Relaxed surfaces of NZr6 (P-3m1)

Miller indices refer to the conventional cell with roughly a = 3.2 Å, c = 15.6 Å. A slab's termination, or an adsorbate's site, needn't be the most stable one. Unless it was free, the lattice is the bulk crystal's, which may come from another functional.

A (0001) slab (1 N and 6 Zr atoms), relaxed in r2SCAN with the first 2 atoms held:
7
Lattice="3.2517 0 0 -1.6259 2.8161 0 0 0 27.9558" pbc="T T F"
Zr 1.626 0.939 12.628
Zr 0 1.877 15.212
Zr 1.626 0.939 7.581
Zr 0 1.877 9.998
Zr 1.626 0.939 17.906
N 0 0 19.183
Zr 0 1.877 20.43

A (01-13) slab (5 N and 30 Zr atoms), relaxed in r2SCAN:
35
Lattice="3.2517 0 0 -1.6259 17.7523 0 0 0 25.3648" pbc="T T F"
Zr 0 4.387 7.638
Zr 1.626 10.224 7.637
Zr 0 16.254 7.596
N 1.626 17.731 7.692
Zr 1.626 1.553 8
Zr 1.626 13.402 8.041
Zr 0 7.635 8.068
Zr 1.626 5.679 9.93
Zr 0 11.507 9.954
Zr 1.626 17.479 10.031
N 1.626 1.349 10.194
Zr 0 14.684 10.34
Zr 0 2.923 10.411
Zr 1.626 8.832 10.458
Zr 1.626 12.906 12.429
Zr 1.626 1.109 12.467
Zr 0 7.049 12.502
N 0 2.68 12.682
Zr 1.626 4.252 12.898
Zr 0 10.207 12.936
Zr 1.626 16.064 12.863
Zr 0 14.281 14.907
Zr 0 2.438 14.954
Zr 1.626 8.429 15.025
N 1.626 4.012 15.171
Zr 0 5.634 15.333
Zr 1.626 11.606 15.411
Zr 0 17.434 15.435
Zr 0 9.711 17.324
Zr 1.626 15.478 17.296
Zr 1.626 3.807 17.365
Zr 0 0.973 17.727
N 0 5.382 17.673
Zr 0 12.889 17.728
Zr 1.626 6.859 17.769

A (01-11) slab (4 N and 24 Zr atoms), relaxed in r2SCAN:
28
Lattice="3.2517 0 0 -1.6259 15.8651 0 0 0 25.6068" pbc="T T F"
Zr 1.626 11.608 7.64
Zr 0 14.401 8.053
Zr 1.626 6.55 8.56
N 1.626 15.801 8.579
Zr 0 9.24 8.934
Zr 1.626 1.297 9.351
Zr 0 4.243 9.921
Zr 0 12.114 10.21
Zr 1.626 14.878 10.764
Zr 0 7.085 11.234
N 1.626 0.491 11.401
Zr 1.626 9.767 11.65
Zr 0 1.943 12.096
Zr 1.626 4.715 12.594
Zr 1.626 12.649 13.013
Zr 0 15.422 13.51
Zr 1.626 7.598 13.957
N 0 1.008 14.206
Zr 0 10.28 14.373
Zr 1.626 2.487 14.843
Zr 0 5.251 15.396
Zr 0 13.122 15.685
Zr 0 0.203 16.256
Zr 0 8.125 16.673
N 1.626 1.563 17.028
Zr 1.626 10.815 17.046
Zr 0 2.963 17.554
Zr 1.626 5.757 17.966

A (01-12) slab (4 N and 24 Zr atoms), relaxed in r2SCAN:
28
Lattice="3.2517 0 0 0 16.598 0 0 0 25.5763" pbc="T T F"
Zr 0 9.124 7.837
Zr 0 12.189 8.377
Zr 1.626 15.152 8.455
N 0 0.006 8.764
Zr 1.626 1.508 9.312
Zr 0 4.376 9.4
Zr 1.626 10.119 10.142
Zr 0 7.358 10.184
Zr 1.626 13.148 10.819
Zr 0 15.992 11.048
N 1.626 0.962 11.445
Zr 0 2.484 11.904
Zr 1.626 5.252 11.924
Zr 1.626 8.297 12.748
Zr 0 11.168 12.828
Zr 1.626 0.382 13.672
Zr 0 14.212 13.653
N 0 1.905 14.131
Zr 1.626 3.473 14.528
Zr 0 6.317 14.757
Zr 0 9.346 15.434
Zr 1.626 12.107 15.393
Zr 1.626 15.089 16.177
Zr 0 1.359 16.264
N 1.626 2.861 16.812
Zr 0 4.313 17.121
Zr 1.626 7.276 17.199
Zr 1.626 10.34 17.739

A (10-10) slab (4 N and 24 Zr atoms), relaxed in r2SCAN with the first 11 atoms held:
28
Lattice="3.2517 0 0 0 15.6132 0 0 0 26.2643" pbc="T T F"
N 0 0 11.255
Zr 1.626 1.293 12.193
Zr 1.626 6.535 12.193
Zr 1.626 11.663 12.193
Zr 0 3.951 13.132
Zr 0 9.079 13.132
Zr 0 14.32 13.132
N 1.626 0 14.071
Zr 0 1.293 15.01
Zr 0 6.535 15.01
Zr 0 11.663 15.01
Zr 0 14.275 7.708
N 1.626 15.557 8.365
Zr 0 1.16 9.367
Zr 0 11.646 9.425
Zr 0 6.494 9.497
Zr 1.626 3.952 10.413
Zr 1.626 9.046 10.394
Zr 1.626 14.262 10.351
Zr 1.626 9.075 15.835
Zr 1.626 3.924 15.946
Zr 1.626 14.406 16.002
N 0 0.069 16.963
Zr 1.626 1.325 17.739
Zr 1.626 6.524 17.733
Zr 1.626 11.548 17.678
Zr 0 9.15 18.517
Zr 0 3.999 18.592

A (10-11) slab (4 N and 24 Zr atoms), relaxed in r2SCAN:
28
Lattice="3.2517 0 0 1.6259 15.8651 0 0 0 25.6207" pbc="T T F"
Zr 3.252 13.546 7.69
Zr 3.252 5.651 8.169
Zr 1.626 3.122 8.508
N 1.626 14.672 8.571
Zr 3.252 10.732 8.963
Zr 1.626 8.043 9.494
Zr 3.252 15.824 9.685
Zr 1.626 13.148 10.327
Zr 1.626 5.242 10.811
Zr 3.252 2.542 11.06
N 3.252 14.335 11.41
Zr 1.626 10.305 11.711
Zr 3.252 7.63 12.165
Zr 1.626 15.46 12.511
Zr 3.252 12.772 13.11
Zr 3.252 4.736 13.456
Zr 1.626 2.062 13.91
N 1.626 13.896 14.21
Zr 3.252 9.824 14.561
Zr 1.626 7.124 14.81
Zr 3.252 15.083 15.294
Zr 1.626 12.407 15.936
Zr 1.626 4.323 16.127
Zr 3.252 1.634 16.658
Zr 1.626 9.245 17.113
N 3.252 13.559 17.05
Zr 3.252 6.715 17.451
Zr 1.626 14.685 17.931

A (01-16) slab (6 N and 36 Zr atoms), relaxed in r2SCAN:
42
Lattice="3.2517 0 0 0 23.0057 0 0 0 25.2357" pbc="T T F"
Zr 1.626 20.351 7.81
Zr 1.626 5.335 7.896
N 0 18.802 7.907
Zr 1.626 10.264 8.018
Zr 1.626 13.736 8
Zr 1.626 1.698 8.089
Zr 1.626 17.337 8.244
Zr 0 7.635 9.069
Zr 0 22.413 9.586
Zr 0 3.727 9.806
N 1.626 20.824 9.927
Zr 0 11.949 9.958
Zr 0 15.267 10.023
Zr 0 19.25 10.224
Zr 1.626 9.462 11.048
Zr 1.626 1.492 11.336
Zr 1.626 5.989 11.307
N 0 22.95 11.75
Zr 1.626 17.158 11.941
Zr 1.626 21.367 12.105
Zr 1.626 13.8 12.15
Zr 0 3.707 13.131
Zr 0 11.274 13.085
Zr 0 7.916 13.295
N 1.626 2.123 13.486
Zr 0 0.576 13.899
Zr 0 19.085 13.928
Zr 0 15.612 14.188
Zr 1.626 5.824 15.012
Zr 1.626 9.807 15.212
N 0 4.25 15.308
Zr 1.626 13.125 15.278
Zr 1.626 21.347 15.43
Zr 1.626 2.661 15.649
Zr 1.626 17.439 16.167
Zr 0 7.737 16.992
Zr 0 0.371 17.147
Zr 0 11.338 17.236
Zr 0 14.81 17.218
N 1.626 6.272 17.329
Zr 0 19.739 17.339
Zr 0 4.723 17.426

A (10-12) slab (4 N and 24 Zr atoms), relaxed in r2SCAN:
28
Lattice="3.2517 0 0 0 16.598 0 0 0 25.5906" pbc="T T F"
Zr 0 12.505 7.663
Zr 1.626 6.871 8.557
Zr 0 9.487 8.627
N 1.626 13.499 8.687
Zr 0 1.16 9.316
Zr 1.626 3.768 9.448
Zr 0 14.468 9.978
Zr 1.626 11.729 10.204
Zr 0 5.997 11.003
Zr 1.626 8.672 11.203
N 0 12.73 11.455
Zr 1.626 0.23 11.721
Zr 0 2.93 11.933
Zr 1.626 13.669 12.706
Zr 0 10.927 12.885
Zr 1.626 5.067 13.657
Zr 0 7.767 13.869
N 1.626 11.866 14.136
Zr 0 15.924 14.387
Zr 1.626 2.001 14.588
Zr 0 12.866 15.387
Zr 1.626 10.128 15.613
Zr 0 4.23 16.143
Zr 1.626 6.838 16.274
N 0 11.097 16.903
Zr 0 1.127 17.034
Zr 1.626 15.109 16.963
Zr 1.626 12.091 17.927

A (11-20) slab (7 N and 42 Zr atoms), relaxed in r2SCAN:
49
Lattice="5.6322 0 0 0 15.6132 0 0 0 24.7552" pbc="T T F"
Zr 4.518 1.179 7.506
Zr 1.115 14.434 7.506
N 2.816 0 7.672
Zr 1.008 4.096 7.718
Zr 4.548 6.472 7.698
Zr 1.085 9.141 7.698
Zr 4.625 11.518 7.718
N 0 0 9.012
Zr 1.843 1.332 9.129
Zr 3.722 3.875 9.103
Zr 1.911 11.739 9.103
Zr 3.789 14.281 9.129
Zr 1.93 6.546 9.211
Zr 3.702 9.067 9.211
Zr 4.693 1.257 10.73
Zr 0.939 14.356 10.73
N 2.816 0 10.75
Zr 0.973 3.974 10.793
Zr 4.697 6.455 10.753
Zr 0.935 9.158 10.753
Zr 4.659 11.639 10.793
N 0 0 12.378
Zr 1.886 1.292 12.378
Zr 3.73 3.905 12.378
Zr 1.857 6.589 12.378
Zr 3.776 9.024 12.378
Zr 1.902 11.708 12.378
Zr 3.747 14.321 12.378
N 2.816 0 14.005
Zr 4.693 1.257 14.025
Zr 0.973 3.974 13.962
Zr 4.697 6.455 14.002
Zr 0.935 9.158 14.002
Zr 4.659 11.639 13.962
Zr 0.939 14.356 14.025
Zr 1.93 6.546 15.545
Zr 3.702 9.067 15.545
Zr 1.843 1.332 15.626
Zr 3.789 14.281 15.626
N 0 0 15.744
Zr 3.722 3.875 15.653
Zr 1.911 11.739 15.653
Zr 1.008 4.096 17.038
Zr 4.625 11.518 17.038
N 2.816 0 17.083
Zr 4.548 6.472 17.057
Zr 1.085 9.141 17.057
Zr 4.518 1.179 17.249
Zr 1.115 14.434 17.249

A (10-13) slab (10 N and 60 Zr atoms), relaxed in r2SCAN:
70
Lattice="6.5035 0 0 1.6259 17.7523 0 0 0 27.3838" pbc="T T F"
N 1.625 17.576 7.758
Zr 1.641 3.911 8.638
Zr 4.847 3.91 8.649
Zr 1.626 15.676 8.563
Zr 3.247 9.731 8.685
Zr 6.504 9.724 8.682
Zr 4.876 15.599 8.652
Zr 1.593 0.592 8.819
Zr 4.909 0.593 8.82
Zr 3.243 6.511 9.111
Zr 6.516 6.515 9.122
Zr 1.629 12.385 9.085
Zr 4.873 12.418 9.085
N 3.227 16.345 9.94
N 6.527 16.347 9.938
Zr 6.499 2.532 10.824
Zr 3.249 2.615 10.935
Zr 1.621 8.453 10.998
Zr 4.873 8.451 10.993
Zr 3.253 14.33 11.027
Zr 6.501 14.333 11.025
Zr 4.877 17.08 11.349
Zr 1.625 17.072 11.384
Zr 1.635 5.266 11.461
Zr 4.874 5.267 11.463
Zr 3.259 11.123 11.478
Zr 6.497 11.135 11.457
N 1.625 15.054 12.459
N 4.877 15.067 12.452
Zr 1.646 1.252 13.428
Zr 4.854 1.253 13.431
Zr 3.249 7.15 13.51
Zr 6.502 7.083 13.477
Zr 1.623 13.044 13.517
Zr 4.88 13.035 13.52
Zr 6.506 3.902 13.874
Zr 3.253 3.969 13.907
Zr 3.254 15.76 13.867
Zr 6.501 15.768 13.864
Zr 1.606 9.8 13.956
Zr 4.902 9.798 13.953
N 3.252 13.75 14.925
N 6.504 13.737 14.932
Zr 1.617 5.786 15.923
Zr 4.881 5.784 15.921
Zr 4.884 17.668 15.927
Zr 8.122 17.68 15.906
Zr 3.253 11.731 16
Zr 6.504 11.724 16.034
Zr 1.631 2.598 16.386
Zr 4.882 2.601 16.391
Zr 6.506 8.436 16.449
Zr 1.625 14.473 16.357
Zr 4.88 14.471 16.359
Zr 3.256 8.52 16.56
N 1.651 12.459 17.444
N 4.854 12.457 17.446
Zr 3.24 4.537 18.261
Zr 6.512 4.54 18.272
Zr 3.249 16.419 18.299
Zr 6.508 16.386 18.299
Zr 1.659 10.46 18.565
Zr 4.846 10.459 18.564
Zr 3.251 1.327 18.702
Zr 6.508 1.321 18.698
Zr 1.61 7.141 18.746
Zr 4.909 7.142 18.735
Zr 6.505 13.205 18.732
Zr 3.251 13.128 18.821
N 3.253 11.228 19.625

A (11-21) slab (7 N and 42 Zr atoms), relaxed in r2SCAN:
49
Lattice="5.6322 0 0 2.8161 15.6976 0 0 0 26.0564" pbc="T T F"
Zr 6.533 9.02 7.824
Zr 4.587 11.24 7.982
Zr 6.759 14.222 8.064
Zr 1.711 0.885 8.338
N 2.839 15.35 8.355
Zr 3.918 3.665 8.773
Zr 1.678 6.072 8.939
Zr 3.555 8.631 9.153
Zr 7.527 11.37 9.408
Zr 3.808 13.873 9.654
N 5.645 15.219 9.688
Zr 4.675 0.827 9.951
Zr 0.909 3.366 10.232
Zr 4.713 5.998 10.488
Zr 6.556 8.556 10.768
Zr 4.65 11.027 11.002
Zr 6.576 13.775 11.27
N 2.824 15.021 11.412
Zr 1.885 0.576 11.53
Zr 3.766 3.283 11.83
Zr 1.856 5.834 12.04
Zr 3.75 8.35 12.396
Zr 7.493 10.959 12.645
Zr 3.739 13.56 12.889
N 5.632 14.856 13.028
Zr 4.709 0.454 13.167
Zr 0.955 3.055 13.411
Zr 4.698 5.664 13.661
Zr 6.592 8.18 14.017
Zr 4.682 10.731 14.226
Zr 6.563 13.438 14.527
N 2.808 14.69 14.644
Zr 1.872 0.239 14.786
Zr 3.798 2.987 15.054
Zr 1.892 5.457 15.288
Zr 3.735 8.015 15.568
Zr 7.539 10.648 15.824
Zr 3.773 13.187 16.105
Zr 4.641 0.14 16.403
N 5.619 14.492 16.369
Zr 0.922 2.643 16.648
Zr 4.893 5.383 16.903
Zr 6.77 7.941 17.117
Zr 4.53 10.349 17.283
Zr 6.737 13.128 17.719
N 2.793 14.361 17.701
Zr 4.505 15.489 17.993
Zr 3.862 2.773 18.074
Zr 1.915 4.993 18.232

A (10-16) slab (6 N and 36 Zr atoms), relaxed in r2SCAN:
42
Lattice="3.2517 0 0 0 23.0057 0 0 0 25.2624" pbc="T T F"
Zr 1.626 14.669 7.611
Zr 1.626 6.975 7.815
Zr 1.626 22.265 7.803
N 1.626 12.637 8.073
Zr 1.626 2.621 8.198
Zr 1.626 18.143 8.206
Zr 1.626 10.494 8.274
Zr 0 4.977 9.499
Zr 0 12.859 9.54
Zr 0 20.416 9.592
N 0 10.583 9.758
Zr 0 16.098 9.927
Zr 0 0.671 9.993
Zr 0 8.328 10.09
Zr 1.626 2.959 11.396
Zr 1.626 10.761 11.381
Zr 1.626 18.376 11.404
N 1.626 8.53 11.7
Zr 1.626 6.294 11.981
Zr 1.626 14.061 12.021
Zr 1.626 21.612 11.983
Zr 0 0.927 13.241
Zr 0 8.694 13.281
Zr 0 16.381 13.279
N 0 6.457 13.562
Zr 0 4.227 13.881
Zr 0 12.028 13.866
Zr 0 19.617 13.858
Zr 1.626 6.659 15.173
Zr 1.626 14.316 15.27
Zr 1.626 21.895 15.336
N 1.626 4.404 15.505
Zr 1.626 2.129 15.722
Zr 1.626 17.577 15.67
Zr 1.626 10.011 15.763
Zr 0 4.494 16.988
Zr 0 12.366 17.065
Zr 0 19.851 17.056
N 0 2.351 17.189
Zr 0 8.012 17.448
Zr 0 15.728 17.459
Zr 0 0.319 17.652

A (11-22) slab (7 N and 42 Zr atoms), relaxed in r2SCAN:
49
Lattice="5.6322 0 0 0 15.9482 0 0 0 26.1227" pbc="T T F"
Zr 1.003 3.747 7.737
Zr 3.864 14.116 8.076
Zr 4.6 5.999 8.255
N 5.62 15.119 8.425
Zr 1.672 0.442 8.525
Zr 1.121 8.573 8.754
Zr 3.672 3.207 9.101
Zr 4.423 11.067 9.125
Zr 0.915 13.576 9.649
Zr 1.949 5.74 9.739
N 2.783 14.913 9.806
Zr 4.654 0.241 10.133
Zr 3.781 8.227 10.196
Zr 0.936 2.798 10.599
Zr 1.896 10.732 10.758
Zr 4.686 5.342 11.247
Zr 3.738 13.341 11.194
N 0.001 14.589 11.456
Zr 1.87 15.837 11.671
Zr 0.979 7.876 11.765
Zr 4.714 10.456 12.205
Zr 3.775 2.518 12.261
Zr 1.863 4.998 12.827
Zr 0.947 13.036 12.838
N 2.816 14.291 13.061
Zr 3.769 7.635 13.295
Zr 4.685 15.545 13.284
Zr 0.918 2.177 13.918
Zr 1.857 10.116 13.861
Zr 4.653 4.757 14.358
Zr 3.762 12.744 14.452
N 5.631 13.992 14.667
Zr 0.946 7.291 14.876
Zr 1.894 15.24 14.928
Zr 3.736 1.901 15.365
Zr 4.696 9.836 15.524
Zr 1.851 4.406 15.927
Zr 0.979 12.392 15.99
N 2.85 13.668 16.317
Zr 3.683 6.893 16.383
Zr 4.717 15.005 16.474
Zr 1.209 1.567 16.998
Zr 1.96 9.426 17.021
Zr 4.511 4.06 17.369
Zr 3.961 12.192 17.597
N 0.013 13.463 17.698
Zr 1.032 6.634 17.868
Zr 1.768 14.465 18.046
Zr 4.629 8.886 18.386

A (11-23) slab (7 N and 42 Zr atoms), relaxed in r2SCAN:
49
Lattice="5.6322 0 0 2.8161 16.3573 0 0 0 25.1047" pbc="T T F"
Zr 3.892 13.74 7.577
Zr 3.854 2.97 7.729
Zr 6.593 8.348 7.854
N 5.646 14.702 8.011
Zr 7.326 15.96 8.232
Zr 1.683 5.119 8.409
Zr 4.408 10.57 8.384
Zr 3.687 7.644 9.048
Zr 0.837 2.293 9.076
Zr 6.569 13.049 9.108
N 2.797 14.375 9.373
Zr 4.672 15.613 9.807
Zr 4.701 4.789 9.939
Zr 1.975 10.122 10.027
Zr 3.723 1.792 10.499
Zr 6.641 7.183 10.611
Zr 3.753 12.68 10.606
N 5.648 13.895 10.983
Zr 4.758 9.672 11.306
Zr 7.514 15.133 11.318
Zr 1.87 4.264 11.375
Zr 0.97 1.342 12.089
Zr 3.789 6.801 12.213
Zr 6.581 12.225 12.225
N 2.816 13.448 12.552
Zr 4.66 3.739 12.892
Zr 4.683 14.671 12.88
Zr 1.846 9.197 13.016
Zr 6.578 6.275 13.729
Zr 3.69 0.868 13.799
Zr 3.75 11.764 13.787
N 5.616 13.002 14.121
Zr 1.808 3.357 14.493
Zr 7.511 14.217 14.499
Zr 4.725 8.747 14.606
Zr 0.841 0.418 15.078
Zr 3.747 5.75 15.165
Zr 6.592 11.284 15.297
N 2.836 12.522 15.731
Zr 1.979 8.246 16.029
Zr 4.696 13.848 15.997
Zr 4.761 2.896 16.057
Zr 1.133 5.42 16.695
Zr 6.857 16.327 16.721
Zr 3.938 10.937 16.872
N 5.619 12.194 17.094
Zr 1.855 2.192 17.251
Zr 4.594 7.569 17.375
Zr 7.372 13.157 17.527

A (10-19) slab (7 N and 42 Zr atoms), relaxed in r2SCAN with the first 21 atoms held:
49
Lattice="3.2517 0 0 1.6259 29.7679 0 0 0 24.1579" pbc="T T F"
Zr 1.626 8.31 10.486
Zr 3.252 18.253 10.519
Zr 1.626 28.136 10.454
N 1.626 10.587 10.602
Zr 3.252 2.92 10.685
Zr 1.626 12.863 10.718
Zr 3.252 22.805 10.75
Zr 3.252 25.738 11.931
Zr 3.252 5.912 11.963
Zr 1.626 15.856 11.996
N 3.252 8.189 12.079
Zr 1.626 0.522 12.162
Zr 3.252 10.466 12.195
Zr 1.626 20.408 12.227
Zr 1.626 3.515 13.44
Zr 1.626 23.341 13.408
Zr 3.252 13.458 13.473
N 1.626 5.791 13.556
Zr 1.626 27.893 13.639
Zr 1.626 8.068 13.672
Zr 3.252 18.01 13.704
Zr 3.252 3.2 7.638
Zr 1.626 13.311 7.656
Zr 3.252 23.077 7.683
Zr 3.252 7.592 7.898
N 1.626 15.397 7.861
Zr 1.626 17.505 7.919
Zr 3.252 27.442 7.97
Zr 1.626 0.823 9.019
Zr 3.252 10.709 9.037
N 3.252 13.015 9.115
Zr 1.626 20.731 9.09
Zr 1.626 5.3 9.171
Zr 1.626 25.157 9.249
Zr 3.252 15.282 9.352
Zr 3.252 1.096 14.806
Zr 3.252 20.99 14.909
N 3.252 3.364 15.042
Zr 1.626 11.078 14.987
Zr 3.252 5.669 15.121
Zr 1.626 15.555 15.139
Zr 3.252 25.415 15.068
Zr 1.626 18.705 16.188
Zr 3.252 28.641 16.239
N 1.626 0.981 16.297
Zr 3.252 8.786 16.259
Zr 1.626 3.067 16.502
Zr 3.252 13.179 16.52
Zr 1.626 23.069 16.475
